Relaxed structures: Ir(111) on In2O3(110) (bixbyite structure)

The metal film is strained to fit the substrate, and the learned potential PET-MAD placed it. DFT then relaxed the substrate's upper half and the film's two nearest planes, with the rest of the film rigid.

The substrate's slab alone (64 In and 96 O atoms), relaxed in r2SCAN+rVV10:
160
Lattice="5.8477 8.2699 0 -11.6955 8.2699 0 0 0 32.8247" pbc="T T F"
O -5.221 8.37 5.5
O 3.55 8.37 5.5
O -7.953 10.324 5.559
O 0.818 10.324 5.559
O -0.337 2.392 5.707
O -2.67 5.756 5.714
O -3.261 10.662 5.707
O -5.594 14.026 5.714
In -10.026 10.097 5.794
In -1.255 10.097 5.794
In -1.456 4.133 5.922
In -7.319 8.248 5.914
In 1.453 8.248 5.914
In -4.379 12.403 5.922
O -6.766 6.178 6.046
O 2.005 6.178 6.046
O -9.488 8.102 6.023
O -0.717 8.102 6.023
In -4.64 6.4 6.093
In 4.131 6.4 6.093
In -1.639 1.166 7.237
In -4.563 9.436 7.237
O -0.419 5.175 7.426
O -3.342 13.445 7.426
O 1.941 2.932 7.524
O -2.481 3.176 7.482
In -1.666 6.943 7.495
O -0.983 11.202 7.524
O -5.404 11.446 7.482
In -4.59 15.213 7.495
In -7.52 11.087 7.577
In 1.252 11.087 7.577
O -4.889 4.915 7.729
O -3.724 7.526 7.733
O 5.048 7.526 7.733
O -7.813 13.185 7.729
In -7.096 5.075 7.827
In 1.675 5.075 7.827
O -6.687 9.05 7.808
O 2.084 9.05 7.808
O -9.633 8.266 9.02
O -0.861 8.266 9.02
O -0.692 1.842 9.082
O -3.615 10.112 9.082
In -1.258 3.982 9.168
In -4.182 12.252 9.168
O -6.516 6.555 9.336
O 2.256 6.555 9.336
In 1.457 2.078 9.428
O -2.23 5.849 9.417
In -4.37 6.202 9.388
In -1.467 10.348 9.428
O -5.154 14.119 9.417
In -7.294 14.472 9.388
In -7.517 8.417 9.639
In 1.255 8.417 9.639
O 0.834 4.162 9.713
O -8.092 10.565 9.661
O 0.68 10.565 9.661
O -2.09 12.432 9.713
In -1.653 7.364 10.9
In -4.577 15.634 10.9
O -2.061 3.374 11.035
O -4.986 4.893 11.02
O -4.985 11.644 11.035
O -7.909 13.163 11.02
O -3.862 7.481 11.066
O 4.91 7.481 11.066
In -1.264 1.314 11.177
In -7.112 5.449 11.177
In 1.66 5.449 11.177
In -4.188 9.584 11.177
O -8.345 7.261 11.34
O 0.427 7.261 11.34
O -6.275 9.175 11.279
O 2.497 9.175 11.279
O -10.742 9.514 11.336
O -1.97 9.514 11.336
In -4.188 2.961 11.419
In -7.112 11.231 11.419
O 0.69 4.238 12.645
O -2.234 12.508 12.645
In -4.191 6.062 12.721
O -1.971 6.225 12.682
In -7.115 14.332 12.721
O -4.895 14.495 12.682
O -8.338 10.179 12.915
O 0.434 10.179 12.915
In -1.461 4.126 12.992
O -6.278 6.359 13.011
O 2.493 6.359 13.011
In -7.303 8.271 12.972
In 1.469 8.271 12.972
In -4.385 12.395 12.992
O -0.935 2.024 13.232
In 1.277 2.2 13.238
O -3.859 10.294 13.232
In -1.647 10.47 13.238
O -3.612 4.016 13.294
O -6.536 12.286 13.294
In 1.253 5.303 14.493
In -1.671 13.573 14.493
O -3.884 7.039 14.588
O 4.888 7.039 14.588
O -8.353 7.38 14.648
O 0.418 7.38 14.648
O -6.254 9.285 14.608
O 2.518 9.285 14.608
In -1.661 6.954 14.709
In -4.585 15.224 14.709
In -7.5 11.094 14.766
In 1.271 11.094 14.766
O 2.084 3.379 14.934
O -0.859 4.886 14.936
O -10.732 9.067 14.923
O -1.961 9.067 14.923
O -0.84 11.649 14.934
O -3.783 13.156 14.936
In -1.243 0.892 14.988
In -4.167 9.162 14.988
O -3.714 4.145 16.221
O -6.505 6.028 16.187
O 2.267 6.028 16.187
O -6.638 12.415 16.221
In -7.09 8.144 16.315
In 1.681 8.144 16.315
O -0.637 2.448 16.478
O -3.561 10.718 16.478
In -4.378 6.211 16.571
In 4.393 6.211 16.571
O -8.072 9.988 16.621
O 0.699 9.988 16.621
In -10.198 10.351 16.639
In -1.427 10.351 16.639
O -2.247 6.461 16.749
O -5.171 14.731 16.749
In -1.642 4.295 16.88
O -4.98 8.274 16.906
O 3.792 8.275 16.906
In -4.566 12.565 16.88
In -4.599 3.344 18.049
In -7.523 11.614 18.049
In -1.234 1.371 18.214
O 2.065 3.37 18.191
In -7.084 5.436 18.195
In 1.688 5.436 18.195
O -7.791 7.514 18.23
O 0.981 7.514 18.23
In -4.157 9.642 18.214
O -0.859 11.639 18.191
In -9.831 7.216 18.275
In -1.059 7.216 18.275
O -10.959 8.963 18.341
O -2.187 8.963 18.341
O -0.436 5.19 18.39
O -3.36 13.46 18.39
O -2.602 2.869 18.511
O -4.944 5.438 18.485
O 3.828 5.438 18.485
O -5.526 11.139 18.511

The strained film alone (88 Ir atoms), relaxed in r2SCAN+rVV10:
88
Lattice="5.8477 8.2699 0 -11.6955 8.2699 0 0 0 32.8247" pbc="T T F"
Ir -1.33 1.054 20.862
Ir -2.925 3.309 20.862
Ir -0.267 3.685 20.862
Ir 2.391 4.061 20.862
Ir -7.178 5.189 20.862
Ir -4.52 5.565 20.862
Ir -1.862 5.941 20.862
Ir 0.796 6.317 20.862
Ir 3.454 6.693 20.862
Ir -8.773 7.444 20.862
Ir -6.115 7.82 20.862
Ir -3.457 8.196 20.862
Ir -0.799 8.572 20.862
Ir 1.859 8.948 20.862
Ir -10.368 9.7 20.862
Ir -7.71 10.076 20.862
Ir -5.052 10.452 20.862
Ir -2.394 10.828 20.862
Ir 0.265 11.203 20.862
Ir -6.647 12.707 20.862
Ir -3.988 13.083 20.862
Ir -5.583 15.338 20.862
Ir -0.111 2.083 23.011
Ir -4.364 3.963 23.011
Ir -1.706 4.339 23.011
Ir 0.952 4.715 23.011
Ir -5.959 6.218 23.011
Ir -3.301 6.594 23.011
Ir -0.643 6.97 23.011
Ir 2.015 7.346 23.011
Ir 4.673 7.722 23.011
Ir -10.212 8.098 23.011
Ir -7.554 8.474 23.011
Ir -4.896 8.85 23.011
Ir -2.238 9.226 23.011
Ir 0.42 9.602 23.011
Ir 3.078 9.977 23.011
Ir -9.149 10.729 23.011
Ir -6.491 11.105 23.011
Ir -3.833 11.481 23.011
Ir -1.175 11.857 23.011
Ir -8.085 13.361 23.011
Ir -5.427 13.737 23.011
Ir -2.769 14.112 23.011
Ir 0.046 0.476 25.172
Ir -1.548 2.731 25.172
Ir 1.109 3.107 25.172
Ir -5.801 4.611 25.172
Ir -3.143 4.986 25.172
Ir -0.485 5.362 25.172
Ir 2.173 5.738 25.172
Ir -7.396 6.866 25.172
Ir -4.738 7.242 25.172
Ir -2.08 7.618 25.172
Ir 0.578 7.994 25.172
Ir 3.236 8.37 25.172
Ir -8.991 9.121 25.172
Ir -6.333 9.497 25.172
Ir -3.675 9.873 25.172
Ir -1.017 10.249 25.172
Ir 1.641 10.625 25.172
Ir -7.928 11.753 25.172
Ir -5.27 12.129 25.172
Ir -2.612 12.505 25.172
Ir -6.865 14.384 25.172
Ir -4.207 14.76 25.172
Ir -1.371 1.102 27.386
Ir -2.966 3.357 27.386
Ir -0.308 3.733 27.386
Ir 2.35 4.109 27.386
Ir -7.219 5.237 27.386
Ir -4.561 5.613 27.386
Ir -1.903 5.989 27.386
Ir 0.755 6.365 27.386
Ir 3.413 6.741 27.386
Ir -8.814 7.492 27.386
Ir -6.156 7.868 27.386
Ir -3.498 8.244 27.386
Ir -0.84 8.62 27.386
Ir 1.818 8.996 27.386
Ir -10.409 9.748 27.386
Ir -7.751 10.124 27.386
Ir -5.093 10.5 27.386
Ir -2.435 10.876 27.386
Ir 0.223 11.252 27.386
Ir -6.688 12.755 27.386
Ir -4.029 13.131 27.386
Ir -5.624 15.386 27.386
